Relaxed structures from a DFT study of Mo(110) under a methylated silica monolayer that faces it with 4 methyl groups per Si8O12 cell

They can include metastable forms and reference structures, such as a clean host or a free molecule. Learned potentials proposed many of the starting structures, and made any amorphous part.

A slab (Mo48), relaxed in r2SCAN+rVV10 with the first 24 atoms held:
48
Lattice="5.4447 7.7 0 -7.2596 5.1333 0 0 0 30" pbc="T T F"
Mo 0 0 7.5
Mo -3.63 2.567 7.5
Mo -0.907 2.567 7.5
Mo 1.815 2.567 7.5
Mo -4.537 5.133 7.5
Mo -1.815 5.133 7.5
Mo 0.907 5.133 7.5
Mo 3.63 5.133 7.5
Mo -2.722 7.7 7.5
Mo 0 7.7 7.5
Mo 2.722 7.7 7.5
Mo -0.907 10.267 7.5
Mo -1.815 1.283 9.723
Mo 0.907 1.283 9.723
Mo -5.445 3.85 9.723
Mo -2.722 3.85 9.723
Mo 0 3.85 9.723
Mo 2.722 3.85 9.723
Mo -3.63 6.417 9.723
Mo -0.907 6.417 9.723
Mo 1.815 6.417 9.723
Mo 4.537 6.417 9.723
Mo -1.815 8.983 9.723
Mo 0.907 8.983 9.723
Mo 0 0 11.959
Mo -3.63 2.567 11.959
Mo -0.907 2.567 11.959
Mo 1.815 2.567 11.959
Mo -4.537 5.133 11.959
Mo -1.815 5.133 11.959
Mo 0.907 5.133 11.959
Mo 3.63 5.133 11.959
Mo -2.722 7.7 11.959
Mo 0 7.7 11.959
Mo 2.722 7.7 11.959
Mo -0.907 10.267 11.959
Mo -1.815 1.283 14.09
Mo 0.907 1.283 14.09
Mo -5.445 3.85 14.09
Mo -2.722 3.85 14.09
Mo 0 3.85 14.09
Mo 2.722 3.85 14.09
Mo -3.63 6.417 14.09
Mo -0.907 6.417 14.09
Mo 1.815 6.417 14.09
Mo 4.537 6.417 14.09
Mo -1.815 8.983 14.09
Mo 0.907 8.983 14.09

A slab (C8H24Mo48O12Si8), relaxed in r2SCAN+rVV10 with the first 24 atoms held:
100
Lattice="5.4447 7.7 0 -7.2596 5.1333 0 0 0 30" pbc="T T F"
Mo 0.002 0.003 7.5
Mo -3.628 2.57 7.5
Mo -0.905 2.57 7.5
Mo 1.817 2.57 7.5
Mo -4.535 5.137 7.5
Mo -1.813 5.137 7.5
Mo 0.91 5.137 7.5
Mo 3.632 5.137 7.5
Mo -2.72 7.703 7.5
Mo 0.002 7.703 7.5
Mo 2.725 7.703 7.5
Mo -0.905 10.27 7.5
Mo -1.813 1.287 9.723
Mo 0.91 1.287 9.723
Mo -5.442 3.853 9.723
Mo -2.72 3.853 9.723
Mo 0.002 3.853 9.723
Mo 2.725 3.853 9.723
Mo -3.628 6.42 9.723
Mo -0.905 6.42 9.723
Mo 1.817 6.42 9.723
Mo 4.54 6.42 9.723
Mo -1.813 8.987 9.723
Mo 0.91 8.987 9.723
Mo 0 0.002 11.962
Mo -3.628 2.568 11.963
Mo -0.906 2.569 11.957
Mo 1.817 2.569 11.954
Mo -4.536 5.135 11.955
Mo -1.812 5.137 11.954
Mo 0.911 5.138 11.955
Mo 3.634 5.138 11.963
Mo -2.719 7.704 11.957
Mo 0.003 7.706 11.962
Mo 2.725 7.704 11.961
Mo -0.906 10.27 11.961
Mo -1.807 1.295 14.138
Mo 2.718 3.846 14.06
Mo -5.441 3.856 14.129
Mo -2.715 3.862 14.06
Mo 0.005 3.856 14.094
Mo -6.342 6.428 14.058
Mo -3.629 6.417 14.094
Mo -0.91 6.41 14.058
Mo 1.815 6.417 14.129
Mo 4.538 6.418 14.059
Mo -1.819 8.978 14.138
Mo 0.911 8.989 14.059
H -1.32 2.292 16.574
H -2.596 8.187 16.574
H 1.533 7.009 16.89
H -0.648 11.624 16.89
H -4.332 4.137 17.018
H 1.919 5.279 17.018
H 4.463 8.347 17.177
H -0.932 8.416 17.177
C -1.502 1.583 17.397
H -5.411 5.497 17.362
H 0.278 5.842 17.362
C -1.989 8.595 17.397
H 2.868 9.082 17.446
H -2.157 9.675 17.446
C -5.294 4.414 17.465
C 1.338 6.093 17.465
O 0.631 2.733 18.93
O -2.362 6.201 18.93
Si -0.948 2.335 18.987
Si -2.513 7.822 18.987
Si -5.349 3.909 19.236
Si 1.796 6.313 19.236
O -1.837 3.653 19.279
O 3.387 6.642 19.349
O -4.052 8.221 19.279
O 0.317 9.999 19.349
Si 1.754 3.345 19.946
Si -2.564 4.938 19.946
O 0.935 7.505 19.919
O -1.315 12.023 19.919
O -4.164 4.645 20.079
O 1.497 4.951 20.079
O -1.148 1.267 20.209
O -1.572 8.367 20.209
Si 4.453 7.349 20.36
Si 0.005 8.759 20.36
H -0.8 5.504 21.539
H -5.451 6.626 21.539
C 1.65 2.571 21.613
C -1.87 5.294 21.613
H 0.672 2.741 22.068
H -2.356 6.159 22.068
C 4.135 6.862 22.106
C 0.358 9.22 22.106
H 1.41 9.493 22.218
H -3.031 10.913 22.218
H -2.007 4.437 22.277
H -4.848 8.12 22.277
H 3.126 7.146 22.412
H -0.246 10.078 22.412
H 4.843 7.339 22.786
H 0.144 8.394 22.786

A slab (C8H24Mo48O12Si8), relaxed in r2SCAN+rVV10 with the first 24 atoms held:
100
Lattice="5.4447 7.7 0 -7.2596 5.1333 0 0 0 30" pbc="T T F"
Mo 0 0 7.5
Mo -3.63 2.567 7.5
Mo -0.907 2.567 7.5
Mo 1.815 2.567 7.5
Mo -4.537 5.133 7.5
Mo -1.815 5.133 7.5
Mo 0.907 5.133 7.5
Mo 3.63 5.133 7.5
Mo -2.722 7.7 7.5
Mo 0 7.7 7.5
Mo 2.722 7.7 7.5
Mo -0.907 10.267 7.5
Mo -1.815 1.283 9.723
Mo 0.907 1.283 9.723
Mo -5.445 3.85 9.723
Mo -2.722 3.85 9.723
Mo 0 3.85 9.723
Mo 2.722 3.85 9.723
Mo -3.63 6.417 9.723
Mo -0.907 6.417 9.723
Mo 1.815 6.417 9.723
Mo 4.537 6.417 9.723
Mo -1.815 8.983 9.723
Mo 0.907 8.983 9.723
Mo -0.001 0.001 11.965
Mo -3.63 2.567 11.952
Mo -0.905 2.565 11.959
Mo 1.816 2.568 11.952
Mo -4.54 5.135 11.96
Mo -1.816 5.132 11.962
Mo 0.901 5.139 11.96
Mo 3.628 5.132 11.957
Mo -2.717 7.696 11.96
Mo 0.001 7.701 11.958
Mo 2.727 7.697 11.961
Mo -0.912 10.27 11.959
Mo -1.815 1.284 14.066
Mo 0.91 1.289 14.125
Mo -5.443 3.848 14.063
Mo -2.728 3.846 14.105
Mo 2.721 3.85 14.09
Mo -0.002 3.851 14.058
Mo -3.631 6.415 14.06
Mo 1.817 6.418 14.063
Mo 4.533 6.413 14.139
Mo -1.816 8.987 14.058
Mo 0.908 8.986 14.092
Mo -0.906 6.415 14.155
H -1.109 5.802 16.572
H -2.949 10.533 16.697
H -6.09 6.111 16.833
H 0.819 2.713 17.041
H -1.489 7.502 17.001
H 2.257 9.439 17.003
H -3.667 3.43 17.186
H 0.177 6.903 17.16
H 3.963 7.07 17.209
C -0.877 6.634 17.263
H -4.792 7.24 17.275
C -5.85 7.008 17.425
C -2.782 11.279 17.488
H -1.709 11.479 17.547
C -3.12 2.61 17.664
H -2.067 2.893 17.741
O 2.297 5.075 18.987
Si -1.238 6.073 18.983
Si 3.867 5.484 19.096
O -2.797 5.632 19.097
Si 1.041 1.566 19.203
O 0.051 9.539 19.179
Si 1.627 9.918 19.32
O -0.53 1.193 19.365
O -0.297 4.806 19.385
O -2.549 9.295 19.536
O -5.335 5.46 19.781
Si 1.173 4.493 20.02
O 2.386 8.646 20.005
O 1.352 2.879 20.114
O -0.957 7.263 20.06
Si -1.092 8.883 20.139
O -3.685 3.481 20.347
Si -3.819 5.099 20.253
O 4.025 6.587 20.29
Si 3.895 8.202 20.43
C 1.343 5.226 21.701
H 1.223 6.31 21.651
H -3.605 6.933 21.845
C -3.448 5.853 21.891
C -0.907 9.435 21.885
H -1.033 10.518 21.95
H 2.324 5.01 22.127
C -1.175 1.005 22.16
H -2.413 5.673 22.189
H -1.299 2.084 22.274
H 0.083 9.184 22.273
H -0.146 0.752 22.427
H 0.581 4.827 22.374
H -1.654 8.965 22.527
H -4.104 5.447 22.664
H 3.603 8.209 22.868

A slab (C8H24Mo48O12Si8), relaxed in r2SCAN+rVV10 with the first 24 atoms held:
100
Lattice="5.4447 7.7 0 -7.2596 5.1333 0 0 0 30" pbc="T T F"
Mo 0 0 7.5
Mo -3.63 2.567 7.5
Mo -0.907 2.567 7.5
Mo 1.815 2.567 7.5
Mo -4.537 5.133 7.5
Mo -1.815 5.133 7.5
Mo 0.907 5.133 7.5
Mo 3.63 5.133 7.5
Mo -2.722 7.7 7.5
Mo 0 7.7 7.5
Mo 2.722 7.7 7.5
Mo -0.907 10.267 7.5
Mo -1.815 1.283 9.723
Mo 0.907 1.283 9.723
Mo -5.445 3.85 9.723
Mo -2.722 3.85 9.723
Mo 0 3.85 9.723
Mo 2.722 3.85 9.723
Mo -3.63 6.417 9.723
Mo -0.907 6.417 9.723
Mo 1.815 6.417 9.723
Mo 4.537 6.417 9.723
Mo -1.815 8.983 9.723
Mo 0.907 8.983 9.723
Mo -3.63 2.567 11.952
Mo -0.903 2.564 11.96
Mo 1.816 2.568 11.954
Mo -7.259 5.132 11.965
Mo -4.541 5.136 11.96
Mo -1.816 5.132 11.96
Mo 0.902 5.138 11.961
Mo 3.629 5.131 11.955
Mo -2.716 7.696 11.959
Mo 0 7.701 11.96
Mo 2.725 7.699 11.958
Mo -0.91 10.269 11.961
Mo 0.91 1.287 14.138
Mo -2.725 3.844 14.099
Mo -0.001 3.85 14.061
Mo 2.723 3.85 14.09
Mo -3.627 6.415 14.058
Mo 1.818 6.419 14.061
Mo -1.815 8.986 14.065
Mo 0.91 8.986 14.098
Mo 3.627 8.983 14.062
Mo -2.725 11.543 14.126
Mo -0.002 11.549 14.068
Mo -0.91 6.416 14.153
H -1.5 5.995 16.572
H 0.449 1.191 16.741
H 3.321 5.822 16.824
H -5.062 6.581 17.009
H 0.654 10.114 17.039
H 0.21 6.205 17.066
H -3.032 2.531 17.173
H 1.069 2.805 17.175
H -0.935 7.554 17.242
H -2.224 11.142 17.243
C 1.196 1.733 17.345
C -0.824 6.469 17.307
C 4.013 6.189 17.592
H -4.054 3.889 17.68
H 3.864 7.267 17.695
C 1.471 10.499 17.662
O -1.188 4.25 19.045
Si -1.288 5.871 18.99
O -3.426 8.865 19.03
Si -6.301 6.452 19.125
Si 3.681 5.344 19.194
O -6.147 4.849 19.326
O 1.546 8.179 19.287
O -2.808 6.32 19.361
Si 1.377 9.796 19.359
O -0.519 1.769 19.638
O 2.169 5.658 19.715
Si -3.614 7.578 20.016
O -0.299 6.49 20.127
O -5.195 7.196 20.06
O -0.057 10.118 20.067
Si -1.322 3.081 20.178
O -2.893 2.689 20.325
Si 1.27 6.903 20.261
O -2.546 10.971 20.361
Si -0.982 11.403 20.45
H 0.407 3.844 21.719
C -3.026 7.939 21.723
H -1.966 8.2 21.708
C -0.66 3.627 21.807
C 1.658 7.291 22.017
C -6.047 4.305 22.147
H 2.718 7.532 22.123
H -1.164 4.529 22.16
H -4.988 4.557 22.23
H -3.577 8.775 22.159
H -6.628 5.199 22.386
H -3.156 7.069 22.371
H 1.078 8.149 22.365
H -0.79 2.846 22.559
H 1.435 6.442 22.667
H -0.83 11.242 22.895

A slab (C8H24Mo48O12Si8), relaxed in r2SCAN+rVV10 with the first 24 atoms held:
100
Lattice="5.4447 7.7 0 -7.2596 5.1333 0 0 0 30" pbc="T T F"
Mo 0 0 7.5
Mo -3.63 2.567 7.5
Mo -0.907 2.567 7.5
Mo 1.815 2.567 7.5
Mo -4.537 5.133 7.5
Mo -1.815 5.133 7.5
Mo 0.907 5.133 7.5
Mo 3.63 5.133 7.5
Mo -2.722 7.7 7.5
Mo 0 7.7 7.5
Mo 2.722 7.7 7.5
Mo -0.907 10.267 7.5
Mo -1.815 1.283 9.723
Mo 0.907 1.283 9.723
Mo -5.445 3.85 9.723
Mo -2.722 3.85 9.723
Mo 0 3.85 9.723
Mo 2.722 3.85 9.723
Mo -3.63 6.417 9.723
Mo -0.907 6.417 9.723
Mo 1.815 6.417 9.723
Mo 4.537 6.417 9.723
Mo -1.815 8.983 9.723
Mo 0.907 8.983 9.723
Mo 0 0.001 11.964
Mo -0.906 2.565 11.96
Mo 1.816 2.568 11.954
Mo -4.538 5.134 11.958
Mo -1.815 5.132 11.962
Mo 0.901 5.138 11.959
Mo 3.63 5.132 11.955
Mo -2.716 7.696 11.961
Mo 0.002 7.702 11.959
Mo 2.728 7.696 11.96
Mo -0.913 10.271 11.96
Mo 1.815 10.265 11.951
Mo -1.812 1.286 14.066
Mo 0.91 1.291 14.118
Mo -2.725 3.847 14.103
Mo 0.002 3.847 14.064
Mo 2.721 3.849 14.089
Mo -5.441 3.85 14.059
Mo -3.631 6.414 14.062
Mo 1.812 6.418 14.057
Mo 4.537 6.415 14.149
Mo -1.814 8.982 14.059
Mo 0.91 8.988 14.095
Mo -0.903 6.419 14.153
H -0.249 6.872 16.562
H -2.176 11.754 16.646
H -4.864 7.105 16.872
H -2.333 2.983 16.999
H 3.334 6.383 16.957
H -1.943 6.66 17.106
H -2.806 10.146 17.11
H 1.35 10.564 17.127
H 0.665 1.806 17.211
H -0.779 5.33 17.295
C -0.901 6.415 17.33
C -2.918 11.222 17.267
C -3.152 2.573 17.603
C -5.592 6.75 17.612
H 2.368 9.182 17.566
H -5.459 5.672 17.729
O 1.764 4.085 19.031
Si -0.397 7.068 18.981
O -0.495 8.69 18.993
Si -2.635 11.652 19.038
Si -5.333 7.61 19.218
O 4.487 8.124 19.231
Si -3.059 3.195 19.33
O -3.224 4.812 19.33
O 1.131 6.63 19.331
O -1.15 11.189 19.519
O -3.838 7.322 19.803
O -1.626 2.838 20.023
Si 1.958 5.389 19.992
O 3.536 5.787 20.001
Si -0.366 9.883 20.101
O -1.361 6.484 20.161
O 0.856 1.982 20.349
Si -2.927 6.073 20.317
O 1.206 10.264 20.264
Si -0.709 1.544 20.39
H -2.115 9.154 21.639
H 0.346 4.777 21.721
C 1.404 5.047 21.714
C -1.05 9.38 21.735
C -1.129 0.896 22.061
H 1.97 4.221 22.15
C -3.286 5.663 22.074
H 3.252 8.353 22.112
H -0.546 8.492 22.121
H -4.345 5.422 22.195
H 4.881 7.689 22.286
H -2.702 4.8 22.402
H 1.537 5.925 22.35
H -0.936 10.184 22.465
H -3.051 6.503 22.731
H -0.911 1.634 22.835

A slab (C8H24Mo48O12Si8), relaxed in r2SCAN+rVV10 with the first 24 atoms held:
100
Lattice="5.4447 7.7 0 -7.2596 5.1333 0 0 0 30" pbc="T T F"
Mo 0 0 7.5
Mo -3.63 2.567 7.5
Mo -0.907 2.567 7.5
Mo 1.815 2.567 7.5
Mo -4.537 5.133 7.5
Mo -1.815 5.133 7.5
Mo 0.907 5.133 7.5
Mo 3.63 5.133 7.5
Mo -2.722 7.7 7.5
Mo 0 7.7 7.5
Mo 2.722 7.7 7.5
Mo -0.907 10.267 7.5
Mo -1.815 1.283 9.723
Mo 0.907 1.283 9.723
Mo -5.445 3.85 9.723
Mo -2.722 3.85 9.723
Mo 0 3.85 9.723
Mo 2.722 3.85 9.723
Mo -3.63 6.417 9.723
Mo -0.907 6.417 9.723
Mo 1.815 6.417 9.723
Mo 4.537 6.417 9.723
Mo -1.815 8.983 9.723
Mo 0.907 8.983 9.723
Mo -3.629 2.568 11.955
Mo -0.902 2.563 11.961
Mo 1.816 2.567 11.962
Mo -4.544 5.138 11.959
Mo -1.816 5.132 11.954
Mo 0.907 5.134 11.958
Mo 3.631 5.134 11.951
Mo -2.721 7.699 11.96
Mo -0.001 7.7 11.964
Mo 2.717 7.704 11.96
Mo 5.443 7.698 11.959
Mo -0.902 10.263 11.96
Mo -1.814 1.283 14.059
Mo -5.447 3.853 14.057
Mo -2.722 3.852 14.089
Mo 0.002 3.853 14.062
Mo 2.725 3.855 14.104
Mo -3.627 6.416 14.064
Mo -0.914 6.412 14.118
Mo 1.815 6.414 14.059
Mo 4.534 6.413 14.095
Mo -1.817 8.981 14.065
Mo 0.909 8.985 14.149
Mo -6.353 6.412 14.153
H -6.588 5.669 16.568
H 0.866 8.433 16.644
H -1.101 4.806 16.875
H -3.65 8.937 16.993
H 0.509 10.162 16.956
H 0.306 2.204 17.105
H 3.145 5.508 17.125
H 2.173 9.56 17.114
H -1.523 6.494 17.208
C 0.882 1.303 17.334
H -5.313 6.682 17.302
C 1.12 9.309 17.267
C -1.01 5.613 17.612
C -3.528 9.845 17.596
H -2.473 10.131 17.554
H 0.051 5.847 17.728
Si 0.427 0.615 18.985
O -3.305 4.705 19.034
O 4.309 7.869 18.993
Si 0.804 8.897 19.036
Si -1.734 5.087 19.22
O -0.757 8.491 19.224
O 1.605 4.035 19.334
O -5.914 4.452 19.34
Si -4.075 9.549 19.327
O 1.734 7.65 19.517
O -0.966 3.774 19.808
Si -4.467 4.085 19.997
O -3.257 8.317 20.013
O 1.129 10.165 20.003
Si 3.227 7.347 20.1
O 0.653 1.719 20.164
Si 0.517 3.333 20.321
O 3.393 5.737 20.26
O -1.622 6.265 20.347
Si -1.731 7.886 20.384
H -2.116 1.535 21.641
C -4.326 4.719 21.72
H -4.428 5.806 21.729
C 3.47 8.156 21.735
C 0.783 3.809 22.078
H 4.475 7.976 22.122
C -1.264 8.504 22.053
H -1.393 9.588 22.1
H -3.356 4.464 22.151
H 0.655 4.887 22.198
H -0.22 8.278 22.281
H 1.791 3.548 22.405
H -5.105 4.297 22.358
H 2.75 7.779 22.464
H 0.07 3.306 22.735
H -1.888 8.054 22.828

A slab (C8H24O12Si8), relaxed in r2SCAN+rVV10 with the first 52 atoms held:
52
Lattice="5.4447 7.7 0 -7.2596 5.1333 0 0 0 30" pbc="T T F"
Si 1.226 9.428 18.976
H -3.362 9.873 16.53
H -1.086 5.33 16.579
H -6.029 5.995 16.588
H 1.635 9.263 16.562
H -0.489 0.629 16.935
H 2.188 4.493 16.915
H -0.078 9.025 16.934
H -2.799 5.1 16.96
H 1.081 7.723 17.234
H -3.901 8.338 17.227
C -4.052 9.42 17.246
H -1.637 3.81 17.297
C -1.781 4.892 17.298
C -6.738 5.551 17.29
C 0.939 8.806 17.267
H -1.149 12.168 17.283
Si -3.758 10.064 18.945
O 0.626 2.692 18.986
O -4.365 3.347 18.999
Si -1.492 5.559 18.989
Si -6.48 6.206 18.991
O 3.352 6.55 18.954
O -1.64 7.179 18.975
O 0.003 5.19 19.52
O -4.992 5.841 19.546
O 2.718 9.045 19.503
O -2.262 9.688 19.468
O -0.304 0.458 20.045
Si 0.864 3.91 20.045
O 2.439 4.312 20.017
Si 3.565 7.757 20.032
Si -1.423 8.407 20.027
O 0.155 8.8 20.035
Si -4.138 4.556 20.071
O -2.562 4.956 20.063
H 1.965 7.03 21.722
C 3.033 7.257 21.722
H -3.029 7.73 21.734
C -1.96 7.952 21.728
H -0.689 3.204 21.791
C 0.379 3.431 21.754
C -4.649 4.065 21.769
H -0.274 11.543 21.787
H 0.925 2.545 22.085
H -4.112 3.173 22.101
H 3.57 6.367 22.057
H -1.427 7.068 22.088
H 3.213 8.058 22.442
H -1.777 8.77 22.428
H 0.581 4.24 22.46
H -4.455 4.866 22.485

A slab (C8H24O12Si8), relaxed in r2SCAN+rVV10 with the first 52 atoms held:
52
Lattice="5.4447 7.7 0 -7.2596 5.1333 0 0 0 30" pbc="T T F"
Si -2.812 7.333 18.875
H -3.059 7.485 16.438
H -0.226 11.428 16.455
H 1.581 7.148 16.644
H 0.351 2.886 16.74
H 3.217 6.486 16.726
H -1.331 3.424 16.794
H -2.625 5.841 16.93
H 0.202 9.772 16.909
H 2.947 8.213 17.008
H -1.464 10.329 17.083
H -0.024 4.564 17.156
H -4.278 6.419 17.154
C -3.227 6.714 17.192
C 2.536 7.215 17.17
C -0.419 10.63 17.175
C -0.353 3.53 17.27
O -1.24 7.758 18.929
Si -0.068 11.193 18.893
O -3.944 3.916 19.01
Si 2.304 6.896 18.969
Si -0.463 3.076 19.051
O -1.025 1.559 19.21
O 1.69 5.412 19.217
O -3.716 8.634 19.237
O -6.426 4.783 19.27
O 1.303 8.008 19.601
O 0.986 3.023 19.796
O -1.441 4.117 19.829
O 3.713 6.87 19.789
Si 2.215 4.071 19.981
O -3.071 6.195 20.016
Si 4.936 7.922 19.987
Si -0.217 8.394 20.029
O -0.364 10.016 19.984
Si -2.969 4.575 20.141
C -0.589 7.787 21.727
C -0.191 0.507 21.778
C -3.461 4.067 21.841
C 2.564 4.344 21.768
H -0.519 6.697 21.756
H 0.646 1.194 21.914
H -3.419 2.98 21.938
H 3.401 5.033 21.892
H -1.598 8.066 22.036
H -4.481 4.384 22.064
H -1.067 0.931 22.273
H 1.696 4.762 22.281
H -4.439 8.533 22.253
H -1.761 12.398 22.274
H 0.116 8.196 22.454
H -2.797 4.504 22.589

A slab (C8H24O12Si8), relaxed in r2SCAN+rVV10 with the first 52 atoms held:
52
Lattice="5.4447 7.7 0 -7.2596 5.1333 0 0 0 30" pbc="T T F"
Si -1.19 6.691 18.755
H 4.13 6.792 16.283
H -1.696 6.914 16.371
H -0.007 6.453 16.609
H -3.111 2.911 16.845
H 0.588 10.864 16.793
H 0.581 3.265 16.931
H -0.518 8.123 16.895
H -1.492 12.15 16.913
H -0.841 0.638 16.998
C -0.814 7.077 16.995
H -4.909 8.396 17.01
C 4.715 7.255 17.079
H -3.778 4.508 17.208
C -3.941 3.436 17.323
C 1.442 3.587 17.522
H 1.449 4.678 17.555
Si 4.15 6.681 18.735
O -2.991 10.192 18.816
O -1.685 5.149 18.916
O 2.609 7.142 18.957
Si -4.07 2.976 19.102
Si 1.375 2.917 19.236
O -5.749 6.425 19.209
O 0.853 9.144 19.241
O -2.365 7.672 19.286
O 0.122 6.752 19.723
O -2.636 2.969 19.878
O -5.119 3.947 19.869
O 5.054 7.311 19.935
Si 1.402 7.741 19.866
Si -3.086 8.984 19.909
O -0.023 3.302 19.966
Si -1.45 4.056 20.109
O -4.663 8.643 20.14
Si -6.108 5.188 20.209
H -1.253 9.711 21.343
C -2.302 9.451 21.509
C 1.92 7.873 21.627
H 2.833 8.465 21.711
C -1.588 4.799 21.79
H -2.531 5.341 21.892
H -0.769 5.494 21.981
C -5.939 5.672 21.977
H 2.12 6.879 22.037
H -2.795 10.316 21.956
H 0.618 1.339 22.22
H -4.933 6.037 22.191
H 1.145 8.341 22.236
H -2.344 8.624 22.221
H -1.565 4.021 22.557
H -6.143 4.826 22.636

A slab (C8H24O12Si8), relaxed in r2SCAN+rVV10 with the first 52 atoms held:
52
Lattice="5.4447 7.7 0 -7.2596 5.1333 0 0 0 30" pbc="T T F"
Si -3.079 3.214 19.167
H 0.012 6.868 16.7
H -4.921 7.464 16.743
H -2.212 11.399 16.717
H -2.638 3.022 16.761
H 0.624 2.097 17.115
H 3.333 6.028 17.085
H -1.695 6.631 17.103
H 1.09 10.481 17.114
H -0.528 5.338 17.406
C -0.673 6.42 17.424
H 2.25 9.188 17.446
H -2.768 9.86 17.391
C -2.91 10.943 17.422
C -3.342 2.57 17.463
H -5.473 5.943 17.46
C -5.62 7.025 17.459
O 1.769 4.184 19.128
Si -0.361 7.068 19.119
Si -5.342 7.698 19.149
O -0.506 8.687 19.125
Si -2.627 11.568 19.129
O -3.231 4.833 19.172
O 4.489 8.055 19.15
O 1.139 6.689 19.629
O -1.59 2.843 19.716
O -3.849 7.334 19.693
O -1.135 11.185 19.66
Si -0.73 1.558 20.229
O 0.844 1.964 20.221
Si 1.984 5.41 20.183
O 3.56 5.811 20.188
Si -2.993 6.054 20.226
O -1.416 6.453 20.2
Si -0.294 9.897 20.199
O 1.283 10.294 20.219
C -1.234 1.052 21.925
H 0.386 4.721 21.893
C 1.455 4.945 21.883
C -3.485 5.586 21.936
H 3.143 8.523 21.945
H -1.905 9.189 21.889
C -0.835 9.409 21.89
H -4.554 5.365 21.972
H 1.991 4.061 22.235
H 4.754 7.861 22.248
H -0.305 8.518 22.233
H -2.944 4.699 22.273
H -1.042 1.849 22.647
H 1.64 5.759 22.587
H -3.28 6.397 22.638
H -0.653 10.213 22.606
